Relaxed structures from a DFT study of Al(CH3CH(CH2)CH3)3 adsorbed on Al/Sc-terminated Al3Sc(111)

They can include metastable forms and reference structures, such as a clean host or a free molecule. Learned potentials proposed many of the starting structures, and made any amorphous part.

A slab (Al85C12H27Sc28), relaxed in rev-vdW-DF2 with the first 56 atoms held:
152
Lattice="15.3199 0 0 -7.66 13.2674 0 0 0 25" pbc="T T F"
Sc 0 0 6
Al 7.66 0 6
Al 2.736 0.948 6
Al 10.396 0.948 6
Sc 5.471 1.895 6
Al 13.131 1.895 6
Al 0.547 2.843 6
Al 8.207 2.843 6
Al 3.283 3.791 6
Sc 10.943 3.791 6
Al -1.641 4.738 6
Al 6.019 4.738 6
Sc 1.094 5.686 6
Al 8.754 5.686 6
Al -3.83 6.634 6
Al 3.83 6.634 6
Al -1.094 7.581 6
Sc 6.566 7.581 6
Al 1.641 8.529 6
Al 9.301 8.529 6
Sc -3.283 9.477 6
Al 4.377 9.477 6
Al -0.547 10.424 6
Al 7.113 10.424 6
Al -5.471 11.372 6
Sc 2.189 11.372 6
Al -2.736 12.32 6
Al 4.924 12.32 6
Al 6.019 0.316 8.364
Al 13.678 0.316 8.364
Al 1.094 1.264 8.364
Sc 8.754 1.264 8.364
Al 3.83 2.211 8.364
Al 11.49 2.211 8.364
Sc -1.094 3.159 8.364
Al 6.566 3.159 8.364
Al 1.641 4.107 8.364
Al 9.301 4.107 8.364
Sc 4.377 5.054 8.364
Al 12.037 5.054 8.364
Al -0.547 6.002 8.364
Al 7.113 6.002 8.364
Al 2.189 6.95 8.364
Sc 9.848 6.95 8.364
Al -2.736 7.897 8.364
Al 4.924 7.897 8.364
Sc 0 8.845 8.364
Al 7.66 8.845 8.364
Al -4.924 9.793 8.364
Al 2.736 9.793 8.364
Al -2.189 10.74 8.364
Sc 5.471 10.74 8.364
Al 0.547 11.688 8.364
Al 8.207 11.688 8.364
Sc -4.377 12.636 8.364
Al 3.283 12.636 8.364
Sc 12.039 0.629 10.732
Sc 2.196 2.534 10.716
Sc 7.664 4.424 10.721
Sc -2.187 6.319 10.722
Sc 3.276 8.206 10.704
Sc 8.757 10.11 10.715
Sc -1.095 12.006 10.72
Al 4.356 0.61 10.78
Al -0.543 1.592 10.799
Al 7.153 1.574 10.783
Al 9.826 2.505 10.774
Al 4.922 3.508 10.777
Al 12.624 3.472 10.775
Al -0.02 4.401 10.778
Al 2.775 5.367 10.778
Al 10.388 5.401 10.775
Al 5.46 6.299 10.793
Al 0.535 7.295 10.776
Al 8.231 7.264 10.788
Al -4.394 8.188 10.778
Al -1.607 9.158 10.781
Al 6.01 9.175 10.769
Al 1.074 10.093 10.795
Al 3.853 11.044 10.775
Al -3.837 11.09 10.773
Al 6.549 11.983 10.819
Al -6.004 12.956 10.806
Al 1.635 12.963 10.779
Sc 5.48 1.906 13.069
Sc 10.942 3.803 13.064
Sc 1.1 5.697 13.065
Sc 6.57 7.59 13.148
Sc -3.271 9.479 13.067
Al 4.381 9.494 13.138
Sc 2.195 11.381 13.145
Al 7.663 0.03 13.244
Al 2.789 0.943 13.202
Al 10.358 0.981 13.197
Al 13.129 1.969 13.181
Al 0.539 2.898 13.193
Al 8.781 5.704 13.237
Al 3.829 6.612 13.237
Al 1.623 8.531 13.244
Al 9.332 8.518 13.224
Al 7.08 10.424 13.187
Al -5.406 11.374 13.186
Al 4.933 12.3 13.201
Sc 0.001 0 13.272
Al 8.213 2.834 13.265
Al 3.301 3.812 13.263
Al -1.63 4.733 13.262
Al 6.002 4.747 13.26
Al 11.478 6.644 13.263
Al -1.079 7.603 13.262
Al -0.538 10.41 13.259
Al -2.742 12.332 13.266
H -0.248 0.965 15.219
H 5.893 8.342 15.242
H -6.79 12.788 15.169
H 1.985 12.12 15.432
H 3.185 10.761 15.636
H 11.684 0.524 15.719
H 7.351 7.305 15.657
C 0.058 0.027 15.764
H 8.024 9.64 15.874
Al 6.06 12.092 15.883
C 6.614 8.038 16.038
C 2.51 11.46 16.164
C 4.431 13.12 16.501
H 1.591 1.241 16.649
C 7.291 9.278 16.627
H 1.728 10.864 16.659
H 5.997 7.521 16.792
C 6.245 10.379 16.915
C 0.813 0.538 17.012
H 5.239 9.923 16.989
H -5.476 12.102 17.049
H 9.501 0.723 17.093
C 3.271 12.35 17.153
H 12.514 0.544 17.258
H -0.644 2.114 17.439
H 8.825 8.079 17.626
C -6.13 12.665 17.735
C 9.944 0.038 17.837
C 8.094 8.868 17.867
H 6.424 10.797 17.929
H 3.687 11.681 17.931
C -0.098 1.314 17.964
H -6.855 11.959 18.167
H 8.646 9.721 18.285
H 1.461 12.761 18.328
H 14.48 0.648 18.433
H 10.45 0.652 18.596
H -5.507 13.053 18.555
H 7.421 8.483 18.651
H 0.49 1.777 18.771

A slab (Al85C12H27Sc28), relaxed in rev-vdW-DF2 with the first 56 atoms held:
152
Lattice="15.3199 0 0 -7.66 13.2674 0 0 0 25" pbc="T T F"
Sc 0 0 6
Al 7.66 0 6
Al 2.736 0.948 6
Al 10.396 0.948 6
Sc 5.471 1.895 6
Al 13.131 1.895 6
Al 0.547 2.843 6
Al 8.207 2.843 6
Al 3.283 3.791 6
Sc 10.943 3.791 6
Al -1.641 4.738 6
Al 6.019 4.738 6
Sc 1.094 5.686 6
Al 8.754 5.686 6
Al -3.83 6.634 6
Al 3.83 6.634 6
Al -1.094 7.581 6
Sc 6.566 7.581 6
Al 1.641 8.529 6
Al 9.301 8.529 6
Sc -3.283 9.477 6
Al 4.377 9.477 6
Al -0.547 10.424 6
Al 7.113 10.424 6
Al -5.471 11.372 6
Sc 2.189 11.372 6
Al -2.736 12.32 6
Al 4.924 12.32 6
Al 6.019 0.316 8.364
Al 13.678 0.316 8.364
Al 1.094 1.264 8.364
Sc 8.754 1.264 8.364
Al 3.83 2.211 8.364
Al 11.49 2.211 8.364
Sc -1.094 3.159 8.364
Al 6.566 3.159 8.364
Al 1.641 4.107 8.364
Al 9.301 4.107 8.364
Sc 4.377 5.054 8.364
Al 12.037 5.054 8.364
Al -0.547 6.002 8.364
Al 7.113 6.002 8.364
Al 2.189 6.95 8.364
Sc 9.848 6.95 8.364
Al -2.736 7.897 8.364
Al 4.924 7.897 8.364
Sc 0 8.845 8.364
Al 7.66 8.845 8.364
Al -4.924 9.793 8.364
Al 2.736 9.793 8.364
Al -2.189 10.74 8.364
Sc 5.471 10.74 8.364
Al 0.547 11.688 8.364
Al 8.207 11.688 8.364
Sc -4.377 12.636 8.364
Al 3.283 12.636 8.364
Sc 12.047 0.628 10.709
Sc 2.184 2.529 10.717
Sc 7.665 4.427 10.722
Sc -2.183 6.321 10.719
Sc 3.286 8.212 10.722
Sc 8.756 10.113 10.723
Sc -1.09 12 10.714
Al 4.378 0.631 10.82
Al -0.56 1.612 10.778
Al 7.135 1.58 10.82
Al 9.842 2.504 10.788
Al 4.922 3.479 10.807
Al 12.609 3.474 10.803
Al -0.026 4.401 10.78
Al 2.773 5.366 10.776
Al 10.4 5.385 10.78
Al 5.447 6.294 10.774
Al 0.541 7.296 10.777
Al 8.245 7.269 10.773
Al -4.398 8.191 10.782
Al -1.604 9.154 10.776
Al 6.012 9.188 10.772
Al 1.085 10.087 10.771
Al 3.867 11.046 10.782
Al -3.841 11.091 10.779
Al 6.549 11.981 10.779
Al -5.98 12.947 10.78
Al 1.645 12.973 10.757
Sc 15.311 0.001 13.066
Sc 1.087 5.691 13.067
Sc 6.564 7.598 13.064
Sc -3.283 9.477 13.068
Sc 2.187 11.366 13.089
Al 7.707 0.014 13.155
Al 2.699 0.904 13.195
Al 10.387 0.929 13.182
Al 8.217 2.833 13.166
Sc 10.933 3.799 13.171
Al 3.264 3.854 13.179
Al 5.989 4.804 13.179
Al 8.762 5.745 13.182
Al -3.844 6.662 13.224
Al -0.551 10.386 13.21
Al -2.771 12.288 13.202
Sc 5.483 1.903 13.335
Al 13.145 1.911 13.253
Al 0.528 2.848 13.268
Al -1.633 4.723 13.255
Al 3.83 6.624 13.265
Al -1.081 7.597 13.264
Al 1.623 8.528 13.253
Al 9.306 8.52 13.267
Al 4.387 9.5 13.264
Al 7.092 10.436 13.257
Al -5.467 11.39 13.27
Al 4.927 12.303 13.255
H 4.81 2.717 15.175
H 5.193 0.964 15.41
H 10.642 4.679 15.405
H -0.232 12.44 15.5
H 10.48 2.865 15.562
H 2.199 11.847 15.6
C 5.421 1.996 15.789
Al 7.462 2.273 15.813
H 7.983 4.863 15.873
C 10.636 3.814 16.111
H 9.491 0.818 16.224
H 1.148 10.52 16.228
C 1.484 11.555 16.402
C 0.317 12.545 16.466
C 8.459 0.729 16.619
H 2.78 1.532 16.57
H 11.636 3.774 16.569
C 8.112 4.018 16.579
H 3.632 3.925 16.785
H 3.779 0.174 17.141
C 4.779 2.125 17.195
C 9.538 4.047 17.158
H 9.744 6.215 17.182
C 3.537 1.234 17.316
H 2.073 11.577 17.335
H 7.413 4.24 17.411
H 5.278 4.258 17.366
H -1.06 11.125 17.396
C 4.416 3.585 17.483
C -0.673 12.144 17.56
H -1.532 12.83 17.593
H 8.559 0.962 17.7
H 9.628 3.228 17.897
C 9.816 5.369 17.887
H 5.511 1.792 17.957
H 3.082 1.322 18.315
H 10.823 5.385 18.335
H 4.028 3.699 18.506
H -0.187 12.169 18.55
H 9.082 5.539 18.688

A slab (Al85C12H27Sc28), relaxed in rev-vdW-DF2 with the first 56 atoms held:
152
Lattice="15.3199 0 0 -7.66 13.2674 0 0 0 25" pbc="T T F"
Sc 0 0 6
Al 7.66 0 6
Al 2.736 0.948 6
Al 10.396 0.948 6
Sc 5.471 1.895 6
Al 13.131 1.895 6
Al 0.547 2.843 6
Al 8.207 2.843 6
Al 3.283 3.791 6
Sc 10.943 3.791 6
Al -1.641 4.738 6
Al 6.019 4.738 6
Sc 1.094 5.686 6
Al 8.754 5.686 6
Al -3.83 6.634 6
Al 3.83 6.634 6
Al -1.094 7.581 6
Sc 6.566 7.581 6
Al 1.641 8.529 6
Al 9.301 8.529 6
Sc -3.283 9.477 6
Al 4.377 9.477 6
Al -0.547 10.424 6
Al 7.113 10.424 6
Al -5.471 11.372 6
Sc 2.189 11.372 6
Al -2.736 12.32 6
Al 4.924 12.32 6
Al 6.019 0.316 8.364
Al 13.678 0.316 8.364
Al 1.094 1.264 8.364
Sc 8.754 1.264 8.364
Al 3.83 2.211 8.364
Al 11.49 2.211 8.364
Sc -1.094 3.159 8.364
Al 6.566 3.159 8.364
Al 1.641 4.107 8.364
Al 9.301 4.107 8.364
Sc 4.377 5.054 8.364
Al 12.037 5.054 8.364
Al -0.547 6.002 8.364
Al 7.113 6.002 8.364
Al 2.189 6.95 8.364
Sc 9.848 6.95 8.364
Al -2.736 7.897 8.364
Al 4.924 7.897 8.364
Sc 0 8.845 8.364
Al 7.66 8.845 8.364
Al -4.924 9.793 8.364
Al 2.736 9.793 8.364
Al -2.189 10.74 8.364
Sc 5.471 10.74 8.364
Al 0.547 11.688 8.364
Al 8.207 11.688 8.364
Sc -4.377 12.636 8.364
Al 3.283 12.636 8.364
Sc 12.038 0.632 10.72
Sc 2.186 2.53 10.719
Sc 7.66 4.422 10.73
Sc -2.18 6.326 10.719
Sc 3.287 8.218 10.725
Sc 8.757 10.109 10.722
Sc -1.102 11.997 10.705
Al 4.359 0.618 10.796
Al -0.555 1.613 10.772
Al 7.134 1.566 10.782
Al 9.833 2.512 10.812
Al 4.917 3.487 10.78
Al 12.599 3.48 10.81
Al -0.024 4.401 10.782
Al 2.775 5.368 10.783
Al 10.401 5.383 10.804
Al 5.447 6.299 10.775
Al 0.546 7.297 10.775
Al 8.248 7.263 10.777
Al -4.397 8.189 10.782
Al -1.604 9.159 10.779
Al 6.012 9.192 10.777
Al 1.077 10.086 10.785
Al -3.84 11.084 10.777
Al 3.859 11.052 10.776
Al 6.553 11.98 10.772
Al -5.981 12.948 10.78
Al 1.625 12.972 10.76
Sc 0.012 0.001 13.063
Sc 1.101 5.7 13.069
Sc 6.565 7.596 13.066
Sc -3.274 9.485 13.067
Sc 2.198 11.386 13.088
Al 10.347 0.946 13.166
Sc 5.473 1.904 13.158
Al 13.201 1.898 13.183
Al 8.205 2.825 13.183
Al 3.28 3.828 13.229
Al -1.597 4.736 13.219
Al 5.979 4.777 13.191
Al 8.755 5.757 13.188
Al -3.835 6.676 13.214
Al -2.756 12.32 13.237
Al 4.956 12.298 13.212
Al 0.011 13.265 13.174
Al 2.741 0.93 13.251
Al 0.539 2.857 13.266
Sc 10.941 3.78 13.278
Al 3.836 6.628 13.268
Al -1.073 7.609 13.26
Al 1.629 8.549 13.268
Al 9.315 8.522 13.262
Al 4.394 9.504 13.271
Al -0.536 10.417 13.263
Al 7.102 10.433 13.262
Al -5.455 11.392 13.262
H 11.772 3.229 15.224
H 10.635 4.655 15.257
H 2.389 12.504 15.313
H 5.166 2.721 15.391
H 6.315 1.301 15.513
H 7.299 4.263 15.717
Al 9.291 2.505 15.845
C 10.943 3.72 15.806
H 11.984 0.555 16.127
C 5.672 2.003 16.08
C 2.459 12.72 16.415
C 7.675 3.552 16.48
H 4.55 12.093 16.496
H 8.178 0.375 16.558
H 4.874 1.413 16.555
C 9.238 0.676 16.685
H 12.471 4.913 16.73
C 3.932 12.978 16.718
H 2.57 10.588 16.907
H 0.913 11.249 16.881
C 6.483 2.808 17.102
C 11.647 4.254 17.076
H 5.134 4.518 17.124
C 1.957 11.473 17.149
H 12.981 2.533 17.287
H 8.113 4.206 17.26
H 10.212 5.886 17.349
H 9.325 0.918 17.769
H 6.868 2.086 17.848
C 5.543 3.777 17.833
H 4.064 13.226 17.784
C 12.276 3.125 17.891
C 10.717 5.105 17.94
H 2 11.629 18.24
H 11.503 2.44 18.274
H 4.696 3.25 18.3
H 9.941 4.486 18.417
H 6.078 4.329 18.62
H 11.285 5.601 18.742
H 12.827 3.53 18.754

A slab (Al85C12H27Sc28), relaxed in rev-vdW-DF2 with the first 56 atoms held:
152
Lattice="15.3199 0 0 -7.66 13.2674 0 0 0 25" pbc="T T F"
Sc 0 0 6
Al 7.66 0 6
Al 2.736 0.948 6
Al 10.396 0.948 6
Sc 5.471 1.895 6
Al 13.131 1.895 6
Al 0.547 2.843 6
Al 8.207 2.843 6
Al 3.283 3.791 6
Sc 10.943 3.791 6
Al -1.641 4.738 6
Al 6.019 4.738 6
Sc 1.094 5.686 6
Al 8.754 5.686 6
Al -3.83 6.634 6
Al 3.83 6.634 6
Al -1.094 7.581 6
Sc 6.566 7.581 6
Al 1.641 8.529 6
Al 9.301 8.529 6
Sc -3.283 9.477 6
Al 4.377 9.477 6
Al -0.547 10.424 6
Al 7.113 10.424 6
Al -5.471 11.372 6
Sc 2.189 11.372 6
Al -2.736 12.32 6
Al 4.924 12.32 6
Al 6.019 0.316 8.364
Al 13.678 0.316 8.364
Al 1.094 1.264 8.364
Sc 8.754 1.264 8.364
Al 3.83 2.211 8.364
Al 11.49 2.211 8.364
Sc -1.094 3.159 8.364
Al 6.566 3.159 8.364
Al 1.641 4.107 8.364
Al 9.301 4.107 8.364
Sc 4.377 5.054 8.364
Al 12.037 5.054 8.364
Al -0.547 6.002 8.364
Al 7.113 6.002 8.364
Al 2.189 6.95 8.364
Sc 9.848 6.95 8.364
Al -2.736 7.897 8.364
Al 4.924 7.897 8.364
Sc 0 8.845 8.364
Al 7.66 8.845 8.364
Al -4.924 9.793 8.364
Al 2.736 9.793 8.364
Al -2.189 10.74 8.364
Sc 5.471 10.74 8.364
Al 0.547 11.688 8.364
Al 8.207 11.688 8.364
Sc -4.377 12.636 8.364
Al 3.283 12.636 8.364
Sc 12.045 0.647 10.71
Sc 2.192 2.532 10.724
Sc 7.665 4.42 10.719
Sc -2.19 6.322 10.716
Sc 3.289 8.203 10.688
Sc 8.756 10.116 10.717
Sc -1.096 12.008 10.717
Al 4.357 0.617 10.779
Al -0.55 1.617 10.775
Al 7.153 1.574 10.78
Al 9.828 2.502 10.784
Al 4.917 3.512 10.781
Al 12.62 3.479 10.782
Al -0.017 4.406 10.786
Al 2.767 5.36 10.774
Al 10.384 5.404 10.781
Al 5.471 6.303 10.786
Al 0.538 7.291 10.764
Al 8.229 7.261 10.799
Al -4.401 8.192 10.778
Al -1.605 9.156 10.773
Al 6.018 9.179 10.781
Al 1.098 10.105 10.82
Al -3.841 11.09 10.774
Al 3.844 11.056 10.836
Al 6.543 11.987 10.776
Al 1.65 12.949 10.829
Al -5.98 12.955 10.779
Sc 0.009 0.019 13.067
Sc 5.467 1.908 13.068
Sc 10.946 3.804 13.071
Sc 1.095 5.703 13.084
Sc -3.287 9.483 13.064
Al 7.645 0.071 13.197
Al 10.384 0.999 13.209
Al 6.002 4.744 13.247
Al 3.826 6.609 13.161
Al -1.088 7.611 13.218
Sc 6.561 7.6 13.176
Al 1.648 8.52 13.164
Al 9.329 8.519 13.219
Al 4.389 9.49 13.17
Al -0.584 10.374 13.171
Al 7.093 10.468 13.187
Al 4.97 12.334 13.198
Al 2.744 0.938 13.262
Al 13.145 1.926 13.261
Al 8.213 2.839 13.268
Al 0.535 2.866 13.269
Al 3.295 3.822 13.27
Al -1.635 4.734 13.267
Al 8.768 5.708 13.258
Al 11.474 6.644 13.262
Al -5.46 11.399 13.265
Al -2.75 12.335 13.266
Sc 2.188 11.361 13.387
H 1.12 11.101 15.284
H 2.535 12.226 15.335
H 1.09 6.993 15.395
H 7.114 8.34 15.415
H 5.548 7.396 15.491
Al 3.286 9.601 15.75
C 2.1 11.298 15.803
H 5.727 10.586 15.965
C 6.397 7.803 16.079
H 0.057 9.091 16.2
H 6.94 6.95 16.513
H 3.368 7.187 16.469
C 1.213 7.256 16.478
C 2.572 7.939 16.64
C 5.084 9.954 16.607
H -0.92 7.694 16.71
H 0.208 13.164 16.663
C 0.057 8.19 16.833
H 1.93 5.255 16.978
H -0.426 11.532 16.994
H 0.159 5.437 17.095
H 10.318 0.431 17.164
C 5.904 8.776 17.159
C 1.741 11.732 17.249
C 1.122 5.946 17.266
H 7.79 9.854 17.322
C 0.312 12.283 17.319
H 4.822 10.598 17.47
H 2.684 8.213 17.714
H 3.779 12.422 17.687
H 5.259 8.192 17.841
C 2.74 12.774 17.76
H 0.14 8.514 17.885
H 1.791 10.847 17.912
C 7.112 9.271 17.968
H 1.216 6.14 18.348
H 0.055 12.59 18.345
H 7.687 8.434 18.398
H 6.791 9.925 18.792
H 2.537 13.03 18.81
